Relaxed surfaces of Sc2SbTe (P63/mmc)

Miller indices refer to the conventional cell with roughly a = 4.2 Å, c = 13.7 Å. A slab's termination, or an adsorbate's site, needn't be the most stable one. Unless it was free, the lattice is the bulk crystal's, which may come from another functional.

A (10-14) slab (10 Sb, 20 Sc and 10 Te atoms), relaxed in r2SCAN+rVV10:
40
Lattice="4.1336 0 0 0 19.7783 0 0 0 26.4239" pbc="T T F"
Te 0 5.201 7.41
Sc 2.067 7.265 8.026
Sb 0 9.372 8.031
Sc 0 2.314 8.109
Sb 0 19.284 8.052
Sc 2.067 11.249 8.736
Te 0 13.531 8.926
Sc 0 16.566 8.949
Te 2.067 2.763 9.994
Sc 2.067 19.549 10.13
Sc 0 4.885 10.369
Sb 2.067 6.842 10.774
Sb 2.067 16.739 10.797
Sc 0 8.816 11.006
Sc 2.067 13.872 11.165
Te 2.067 10.904 11.558
Te 0 0.135 12.392
Sc 0 16.954 12.76
Sc 2.067 2.235 12.893
Sb 0 4.228 13.212
Sb 0 14.117 13.212
Sc 2.067 6.221 13.531
Sc 0 11.281 13.664
Te 0 8.321 14.032
Te 2.067 17.33 14.866
Sc 2.067 14.362 15.259
Sc 0 19.419 15.418
Sb 2.067 1.614 15.65
Sb 2.067 11.496 15.627
Sc 0 3.571 16.055
Sc 2.067 8.685 16.294
Te 2.067 5.694 16.43
Sc 0 11.668 17.475
Te 0 14.704 17.498
Sc 2.067 16.985 17.688
Sc 0 6.142 18.315
Sc 2.067 1.191 18.397
Sb 0 8.951 18.372
Sb 0 18.862 18.392
Te 0 3.255 19.014

A (10-12) slab (8 Sb, 16 Sc and 8 Te atoms), relaxed in r2SCAN+rVV10:
32
Lattice="4.1336 0 0 0 15.4079 0 0 0 28.0124" pbc="T T F"
Sc 0 3.159 8.079
Te 0 0.46 8.636
Sb 2.067 4.625 9.069
Sb 0 11.905 9.132
Sc 2.067 13.821 9.268
Te 0 7.955 9.731
Sc 2.067 9.986 9.813
Sc 2.067 1.809 10.475
Sc 0 5.229 10.98
Te 2.067 14.551 12.007
Sc 0 12.378 12.134
Sb 0 2.661 12.331
Sc 0 8.412 12.602
Sb 2.067 10.432 12.561
Te 2.067 6.262 12.896
Sc 0 0.225 13.897
Sc 2.067 3.539 14.116
Te 0 12.91 15.116
Sc 2.067 10.76 15.411
Sb 0 8.74 15.451
Sb 2.067 1.103 15.681
Sc 2.067 6.794 15.878
Te 0 4.621 16.006
Sc 2.067 13.943 17.033
Sc 0 1.955 17.538
Sc 0 9.186 18.2
Te 2.067 11.217 18.282
Sc 0 5.351 18.744
Sb 2.067 7.267 18.88
Sb 0 14.547 18.943
Te 2.067 3.304 19.376
Sc 2.067 0.605 19.933

A (11-26) slab (14 Sb, 28 Sc and 14 Te atoms), relaxed in r2SCAN+rVV10:
56
Lattice="7.1596 0 0 0 18.437 0 0 0 26.2329" pbc="T T F"
Te 1.175 5.807 7.654
Sc 1.943 8.465 7.79
Sb 7.016 10.121 8.223
Sb 3.619 0.788 8.345
Sc 2.606 3.361 8.462
Sc 6.184 7.391 9.084
Te 5.885 14.092 9.138
Te 4.892 4.732 9.263
Sc 4.873 16.822 9.273
Sc 4.929 11.317 9.731
Sc 5.792 1.941 9.882
Sb 3.714 8.703 9.901
Sb 0.098 17.952 10.006
Sc 2.431 6.101 10.436
Sc 1.016 15.269 10.555
Te 2.402 12.641 10.703
Te 1.151 3.363 10.885
Sc 1.212 9.887 10.887
Sc 2.444 0.698 11.096
Sb 0.089 7.312 11.642
Sb 3.441 16.51 11.64
Sc 4.772 13.984 11.918
Sc 5.93 4.76 12.013
Te 6.032 11.235 12.348
Te 4.733 2.02 12.535
Sc 4.814 8.485 12.583
Sc 5.864 17.712 12.719
Sb 3.58 5.926 13.116
Sb 0 15.144 13.116
Sc 1.296 12.577 13.513
Sc 2.345 3.367 13.65
Te 2.427 9.831 13.698
Te 1.128 0.617 13.885
Sc 1.23 7.092 14.22
Sc 2.388 16.305 14.314
Sb 7.071 4.54 14.591
Sb 3.718 13.779 14.593
Sc 4.716 11.154 15.137
Sc 5.948 1.965 15.345
Te 6.008 8.488 15.348
Te 4.757 17.648 15.53
Sc 6.144 15.019 15.677
Sc 4.729 5.751 15.797
Sb 7.062 12.337 16.227
Sb 3.445 3.149 16.332
Sc 1.368 9.911 16.351
Sc 2.231 0.535 16.502
Te 2.268 7.12 16.97
Sc 2.287 13.466 16.96
Sc 0.976 4.46 17.149
Te 1.274 16.197 17.095
Sc 4.553 8.491 17.771
Sb 3.54 11.064 17.888
Sb 0.144 1.731 18.01
Sc 5.217 3.387 18.443
Te 5.985 6.044 18.579

A (20-23) slab (14 Sb, 28 Sc and 14 Te atoms), relaxed in r2SCAN+rVV10 with the first 24 atoms held:
56
Lattice="4.1336 0 0 2.0668 29.3243 0 0 0 28.395" pbc="T T F"
Sc 4.134 9.456 12.169
Te 2.067 0.115 12.34
Sc 4.134 16.678 12.447
Sb 4.134 3.726 12.478
Sc 2.067 20.098 12.51
Te 2.067 7.337 12.617
Sc 2.067 27.32 12.788
Sb 4.134 25.391 13.311
Sc 2.067 23.463 13.835
Te 4.134 14.121 14.005
Sc 4.134 1.36 14.112
Sb 2.067 17.732 14.144
Sc 2.067 4.78 14.176
Te 4.134 21.343 14.283
Sc 2.067 12.002 14.453
Sb 4.134 10.074 14.977
Sc 2.067 8.145 15.5
Te 2.067 28.128 15.671
Sb 2.067 2.415 15.81
Sc 2.067 15.367 15.778
Sc 4.134 18.787 15.841
Te 4.134 6.026 15.948
Sc 4.134 26.009 16.119
Sb 2.067 24.08 16.642
Sc 4.134 3.893 8.209
Te 4.134 1.21 8.934
Sb 2.067 5.518 8.989
Sc 4.134 28.494 9.692
Sc 2.067 17.774 9.811
Sb 2.067 26.555 9.809
Sc 2.067 2.753 10.631
Sc 4.134 24.671 10.648
Te 2.067 15.171 10.656
Sb 4.134 19.298 10.688
Sc 4.134 6.005 10.921
Te 2.067 22.674 10.967
Sb 2.067 11.245 11.4
Sc 4.134 13.164 11.362
Sc 4.134 22.206 17.174
Te 2.067 12.837 17.307
Sc 2.067 0.022 17.469
Te 2.067 20.114 17.499
Sc 4.134 3.488 17.589
Sc 4.134 10.84 17.625
Sb 4.134 16.343 17.575
Sb 2.067 8.974 18.472
Sc 4.134 7.048 18.567
Sc 2.067 17.691 19.015
Te 4.134 26.765 18.997
Sb 4.134 0.847 19.291
Te 2.067 5.023 19.325
Sc 2.067 24.752 19.324
Sc 2.067 2.399 20.139
Sb 4.134 22.845 20.14
Sc 2.067 20.857 20.266
Te 4.134 18.793 20.866

A (20-23) slab (22 Sb, 44 Sc and 22 Te atoms), relaxed in r2SCAN+rVV10 with the first 24 atoms held:
88
Lattice="4.1336 0 0 2.0668 29.3243 0 0 0 35.0571" pbc="T T F"
Sc 2.067 8.145 15.5
Te 2.067 28.128 15.671
Sb 2.067 2.415 15.81
Sc 2.067 15.367 15.778
Sc 4.134 18.787 15.841
Te 4.134 6.026 15.948
Sc 4.134 26.009 16.119
Sb 2.067 24.08 16.642
Sc 4.134 22.152 17.166
Te 2.067 12.81 17.336
Sc 2.067 0.049 17.443
Sc 4.134 3.469 17.507
Sb 4.134 16.421 17.475
Te 2.067 20.032 17.614
Sc 4.134 10.691 17.785
Sb 2.067 8.763 18.308
Sc 4.134 6.834 18.831
Te 4.134 26.817 19.002
Sb 4.134 1.104 19.141
Sc 4.134 14.056 19.109
Sc 2.067 17.476 19.172
Te 2.067 4.715 19.279
Sc 2.067 24.698 19.45
Sb 4.134 22.769 19.973
Sc 4.134 3.86 8.185
Te 4.134 1.183 8.927
Sb 2.067 5.467 8.995
Sc 4.134 28.486 9.729
Sc 2.067 17.759 9.797
Sb 2.067 26.55 9.801
Sc 2.067 2.732 10.621
Te 2.067 15.141 10.638
Sb 4.134 19.3 10.659
Sc 4.134 24.702 10.698
Sc 4.134 5.912 10.933
Te 2.067 22.684 10.955
Sb 2.067 11.219 11.429
Sc 4.134 13.146 11.412
Sc 4.134 9.479 12.333
Te 2.067 0.135 12.378
Sc 4.134 16.655 12.363
Sb 4.134 3.611 12.486
Sc 2.067 20.117 12.484
Te 2.067 7.339 12.567
Sc 2.067 27.32 12.74
Sb 4.134 25.427 13.374
Sc 2.067 23.457 13.785
Sc 4.134 1.33 14.15
Sc 2.067 4.772 14.124
Te 4.134 14.119 14.064
Sb 2.067 17.723 14.115
Te 4.134 21.342 14.281
Sc 2.067 11.979 14.39
Sb 4.134 10.085 15.035
Sc 2.067 20.824 20.437
Te 4.134 11.528 20.7
Sc 2.067 2.137 20.846
Sb 2.067 15.086 20.808
Sc 2.067 28.082 20.833
Te 4.134 18.716 20.933
Sc 2.067 9.413 21.166
Sb 4.134 7.448 21.575
Sc 2.067 5.555 22.198
Te 2.067 25.523 22.341
Sc 4.134 16.144 22.477
Sb 4.134 29.136 22.542
Te 4.134 3.417 22.553
Sc 2.067 12.771 22.554
Sc 4.134 23.423 22.818
Sb 2.067 21.462 23.193
Sc 4.134 19.594 23.816
Te 2.067 10.211 24.014
Te 2.067 17.499 24.136
Sc 4.134 8.193 24.249
Sc 4.134 26.729 24.155
Sc 4.134 0.907 24.268
Sb 4.134 13.765 24.296
Sb 2.067 6.352 25.13
Sc 4.134 4.426 25.2
Sc 2.067 15.123 25.722
Te 4.134 24.15 25.665
Sc 2.067 22.119 25.897
Te 2.067 2.427 25.993
Sb 2.067 27.568 25.972
Sb 4.134 20.251 26.76
Sc 4.134 29.122 26.811
Sc 2.067 18.274 26.899
Te 4.134 16.228 27.556

A (20-21) slab (12 Sb, 24 Sc and 12 Te atoms), relaxed in r2SCAN+rVV10 with the first 22 atoms held:
48
Lattice="4.1336 0 0 2.0668 27.5208 0 0 0 27.975" pbc="T T F"
Te 2.067 9.37 11.652
Sc 4.134 21.26 12.008
Sc 2.067 14.341 12.304
Sb 4.134 5.832 12.391
Sc 4.134 24.845 12.478
Sc 2.067 17.926 12.774
Te 2.067 2.295 13.13
Sb 4.134 12.596 13.278
Te 2.067 22.897 13.426
Sc 2.067 7.267 13.783
Sc 4.134 0.348 14.078
Sb 4.134 19.36 14.166
Sc 2.067 10.852 14.253
Sc 4.134 3.933 14.549
Te 2.067 15.823 14.905
Sb 4.134 26.124 15.053
Te 4.134 8.904 15.201
Sc 2.067 20.794 15.557
Sb 2.067 5.367 15.94
Sc 4.134 13.875 15.853
Sc 2.067 24.379 16.028
Sc 4.134 17.46 16.323
Te 2.067 16.751 7.89
Sc 4.134 4.986 8.174
Sb 2.067 6.738 8.57
Sc 4.134 14.897 8.982
Sc 4.134 18.263 9.422
Te 4.134 2.574 9.548
Sb 2.067 12.983 9.554
Sc 4.134 7.673 10.321
Sb 2.067 19.966 10.463
Sc 2.067 0.779 10.761
Sc 2.067 4.468 10.834
Sc 4.134 11.406 10.792
Sb 2.067 26.44 11.305
Te 4.134 16.277 11.478
Te 4.134 1.804 16.668
Te 4.134 22.446 16.853
Sb 2.067 12.221 17.022
Sc 4.134 6.918 17.202
Sc 4.134 27.432 17.484
Sc 4.134 10.32 17.655
Sb 2.067 18.764 17.868
Te 2.067 8.432 18.724
Sb 2.067 25.765 18.734
Sc 4.134 20.47 18.915
Sc 4.134 23.862 19.337
Te 2.067 21.996 20.434

A (10-11) slab (6 Sb, 12 Sc and 6 Te atoms), relaxed in r2SCAN+rVV10 with the first 9 atoms held:
24
Lattice="4.1336 0 0 2.0668 14.1053 0 0 0 26.5602" pbc="T T F"
Sc 4.134 10.435 11.49
Te 2.067 8.383 12.185
Sb 4.134 4.781 12.474
Te 2.067 1.179 12.762
Sc 2.067 13.233 13.457
Sc 2.067 6.029 14.035
Sb 4.134 11.38 14.205
Sc 4.134 2.625 14.375
Sc 2.067 9.526 14.952
Sc 4.134 4.463 8.194
Sb 2.067 6.155 8.796
Te 4.134 1.896 9.242
Sc 4.134 14.072 10.225
Sb 2.067 12.156 10.521
Sc 4.134 6.87 10.654
Sc 2.067 3.612 10.768
Te 4.134 7.52 15.529
Sb 2.067 3.805 16.043
Te 4.134 0.245 16.204
Sc 4.134 12.377 16.777
Sc 4.134 5.312 17.334
Sb 2.067 10.574 17.808
Sc 4.134 8.617 18.171
Te 2.067 6.628 19.025

A (10-13) slab (16 Sb, 32 Sc and 16 Te atoms), relaxed in r2SCAN+rVV10:
64
Lattice="8.2672 0 0 2.0668 17.3631 0 0 0 26.1516" pbc="T T F"
Sb 8.267 5.13 7.303
Sc 4.135 2.525 8.626
Sc 8.266 2.645 8.573
Te 2.073 8.785 8.55
Te 6.195 8.782 8.551
Sb 2.065 12.874 8.684
Sb 6.202 12.894 8.65
Te 2.067 17.053 8.941
Sc 4.138 10.827 8.997
Sc 8.263 10.817 8.983
Te 6.2 17.05 8.975
Sc 4.118 14.805 9.086
Sc 8.283 14.807 9.085
Sc 1.89 5.906 9.283
Sc 6.376 5.904 9.283
Sb 2.086 3.194 10.327
Sb 6.182 3.194 10.329
Sc 2.068 0.378 11.112
Sc 6.199 0.379 11.111
Te 4.135 6.532 11.322
Te 8.266 6.567 11.438
Sc 2.097 8.734 11.484
Sc 6.17 8.732 11.49
Sc 2.057 12.714 11.711
Sc 6.21 12.717 11.65
Sb 4.134 10.744 11.794
Sb 8.266 10.71 11.78
Te 4.136 14.857 11.919
Te 8.265 14.862 11.919
Sc 8.269 3.669 12.231
Sc 4.132 3.649 12.265
Sb 4.134 0.922 13.08
Sb 8.267 0.942 13.071
Sc 2.068 15.578 13.887
Sc 6.199 15.558 13.921
Te 2.065 4.37 14.233
Te 6.203 4.365 14.232
Sc 4.143 6.514 14.441
Sb 2.066 8.483 14.357
Sb 6.201 8.517 14.371
Sc 8.258 6.511 14.501
Sc 4.103 10.493 14.668
Sc 8.298 10.495 14.661
Te 6.202 12.661 14.714
Te 2.066 12.695 14.83
Sc 2.065 1.486 15.039
Sc 6.202 1.485 15.04
Sb 4.114 16.033 15.825
Sb 8.286 16.033 15.822
Sc 4.311 13.321 16.869
Sc 8.092 13.324 16.869
Sc 2.082 4.423 17.065
Sc 6.185 4.42 17.066
Te 4.133 2.174 17.21
Te 8.267 2.177 17.176
Sc 2.062 8.4 17.154
Sc 6.205 8.411 17.168
Sb 8.265 6.333 17.502
Sb 4.135 6.354 17.468
Sc 2.065 16.702 17.526
Te 4.127 10.443 17.601
Te 8.273 10.445 17.6
Sc 6.201 16.583 17.579
Sb 6.201 14.097 18.849

A (0001) slab (4 Sb, 8 Sc and 4 Te atoms), relaxed in r2SCAN+rVV10:
16
Lattice="4.1336 0 0 0 7.1596 0 0 0 28.5435" pbc="T T F"
Te 2.067 1.042 7.437
Sc 0 2.105 9.17
Sc 2.067 6.238 9.424
Sb 2.067 3.629 10.635
Sb 0 0.009 11.058
Sc 0 4.658 12.427
Sc 2.067 1.377 12.496
Te 2.067 6.005 14.208
Te 0 2.426 14.335
Sc 0 4.956 16.047
Sc 2.067 1.078 16.116
Sb 2.067 3.589 17.486
Sb 0 0.049 17.909
Sc 0 2.658 19.119
Sc 2.067 5.685 19.374
Te 0 4.622 21.107

A (11-27) slab (16 Sb, 32 Sc and 16 Te atoms), relaxed in r2SCAN+rVV10 with the first 24 atoms held:
64
Lattice="7.1596 0 0 3.5798 19.886 0 0 0 25.9921" pbc="T T F"
Sb 3.58 6.184 10.995
Sc 4.773 3.581 11.247
Te 5.966 0.837 11.349
Sc 8.353 17.978 11.452
Sb 7.16 15.375 11.704
Sc 5.966 12.772 11.956
Te 4.773 10.028 12.058
Sc 5.966 7.284 12.161
Sb 7.16 4.68 12.413
Sc 1.193 2.077 12.665
Te 5.966 19.219 12.767
Sc 4.773 16.475 12.87
Sb 3.58 13.871 13.122
Sc 2.387 11.268 13.374
Te 8.353 8.524 13.476
Sc 2.387 5.78 13.579
Sb 3.58 3.177 13.831
Sc 4.773 0.573 14.083
Te 9.546 17.715 14.185
Sc 8.353 14.971 14.288
Sb 7.16 12.368 14.54
Sc 5.966 9.764 14.792
Te 4.773 7.02 14.894
Sc 5.966 4.276 14.997
Sb 10.603 19.799 7.307
Te 8.499 14.506 7.688
Sb 3.638 9.217 7.911
Sc 9.433 17.319 7.901
Sc 2.628 11.829 8.208
Te 5.883 3.942 8.441
Sc 4.895 6.691 8.607
Sc 4.899 1.083 8.684
Sb 7.069 18.442 8.755
Te 4.933 13.056 9.177
Sc 6.184 15.735 9.159
Sb 7.285 7.727 9.452
Sc 5.865 10.208 9.458
Sc 4.7 19.547 9.841
Te 2.39 2.376 9.875
Sc 1.064 5.016 9.882
Sb 3.68 16.866 10.271
Sc 9.579 14.27 10.491
Sc 2.462 8.815 10.629
Te 8.334 11.522 10.621
Sb 7.249 1.705 15.263
Te 5.995 16.238 15.61
Sc 4.732 18.943 15.592
Sc 4.732 13.464 15.764
Sb 3.476 10.878 15.965
Sc 2.362 8.253 16.125
Sc 2.588 2.838 16.377
Te 1.26 5.504 16.361
Sb 3.48 0.14 16.816
Sc 8.476 17.549 16.789
Sc 8.154 11.995 17.077
Te 9.393 14.694 17.07
Sc 6.03 6.725 17.382
Sc 5.873 1.204 17.621
Sb 7.35 9.253 17.702
Te 4.906 4.003 17.847
Sc 4.524 15.972 18.01
Sc 5.041 10.651 18.193
Sb 3.54 18.573 18.327
Te 5.877 13.331 18.553

A (20-25) slab (14 Sb, 28 Sc and 14 Te atoms), relaxed in r2SCAN+rVV10 with the first 23 atoms held:
56
Lattice="4.1336 0 0 2.0668 32.6336 0 0 0 26.1371" pbc="T T F"
Sc 4.134 4.426 11.204
Te 4.134 30.904 11.447
Sc 2.067 28.738 11.453
Sb 4.134 26.743 11.572
Te 4.134 22.582 11.697
Sc 2.067 24.748 11.69
Sc 2.067 16.426 11.94
Sb 4.134 1.777 12.32
Sc 4.134 19.762 12.701
Sc 4.134 11.44 12.95
Te 2.067 13.606 12.944
Sb 2.067 9.445 13.069
Te 2.067 5.284 13.193
Sc 4.134 7.45 13.187
Sc 2.067 31.761 13.437
Sb 4.134 17.112 13.817
Sc 2.067 2.463 14.197
Sc 4.134 26.775 14.447
Te 2.067 28.941 14.44
Sb 2.067 24.78 14.565
Te 2.067 20.619 14.69
Sc 4.134 22.785 14.684
Sc 4.134 14.463 14.933
Sc 4.134 2.66 8.114
Sb 2.067 28.481 8.374
Te 2.067 32.546 8.351
Te 2.067 24.401 8.672
Sc 4.134 30.4 8.671
Sc 4.134 26.476 8.817
Sc 4.134 18.533 9.123
Sb 2.067 4.025 9.246
Sc 2.067 21.687 9.743
Te 4.134 15.618 9.811
Sb 4.134 11.407 9.884
Sc 2.067 13.373 10.124
Te 4.134 7.305 10.233
Sc 2.067 9.353 10.308
Sc 2.067 1.091 10.365
Sb 2.067 19.085 10.883
Sb 4.134 32.406 15.267
Sc 2.067 9.556 15.828
Sc 2.067 17.794 15.773
Te 4.134 11.601 15.902
Sc 2.067 5.555 16.012
Te 4.134 3.351 16.314
Sb 4.134 7.517 16.252
Sc 4.134 29.848 16.737
Sb 2.067 14.862 16.888
Sc 4.134 0.435 17.021
Sc 2.067 24.986 17.326
Sc 2.067 21.068 17.472
Te 4.134 26.99 17.454
Te 4.134 18.932 17.789
Sb 4.134 22.972 17.754
Sc 4.134 16.192 18.052
Sb 2.067 30.753 18.468

A (11-26) slab (14 Sb, 28 Sc and 14 Te atoms), relaxed in r2SCAN+rVV10:
56
Lattice="7.1596 0 0 0 18.437 0 0 0 25.6061" pbc="T T F"
Sb 0.147 4.842 7.329
Te 1.232 8.915 8.024
Sc 1.307 2.444 8.201
Sc 2.095 11.582 8.229
Te 2.316 18.097 8.18
Sc 2.28 6.098 8.611
Sb 6.903 12.964 8.574
Sb 3.698 3.618 8.9
Sc 1.136 15.454 8.891
Sc 6.165 10.219 9.447
Sc 4.569 0.981 9.637
Te 4.798 7.56 9.558
Te 5.912 16.795 9.751
Sc 6.059 4.84 9.884
Sc 4.799 14.094 10.183
Sb 3.728 11.465 10.435
Sb 7.053 2.222 10.619
Sc 2.42 8.919 10.757
Sc 1.199 18.11 10.963
Te 1.203 6.177 11.278
Sc 1.229 12.703 11.339
Te 2.408 15.406 11.421
Sc 2.405 3.422 11.607
Sb 0.08 10.103 12.015
Sb 3.529 0.851 12.21
Sc 5.909 7.549 12.322
Sc 4.834 16.736 12.543
Te 4.797 4.792 12.803
Te 6.059 14.01 12.803
Sc 4.834 11.285 13.063
Sc 5.909 2.035 13.284
Sb 3.529 8.732 13.396
Sb 0.08 17.918 13.591
Sc 2.405 6.162 13.999
Te 2.408 12.614 14.185
Te 1.203 3.407 14.328
Sc 1.229 15.318 14.267
Sc 1.199 9.911 14.643
Sc 2.42 0.665 14.849
Sb 7.053 7.362 14.987
Sb 3.728 16.556 15.171
Sc 4.799 13.926 15.423
Sc 6.059 4.744 15.722
Te 5.912 11.226 15.855
Te 4.798 2.023 16.048
Sc 4.569 8.603 15.969
Sc 6.165 17.802 16.16
Sb 3.698 5.966 16.706
Sc 1.136 12.566 16.715
Sc 2.28 3.486 16.995
Sb 6.903 15.057 17.032
Sc 1.307 7.14 17.405
Te 2.316 9.924 17.426
Sc 2.095 16.439 17.377
Te 1.232 0.669 17.582
Sb 0.147 4.742 18.277
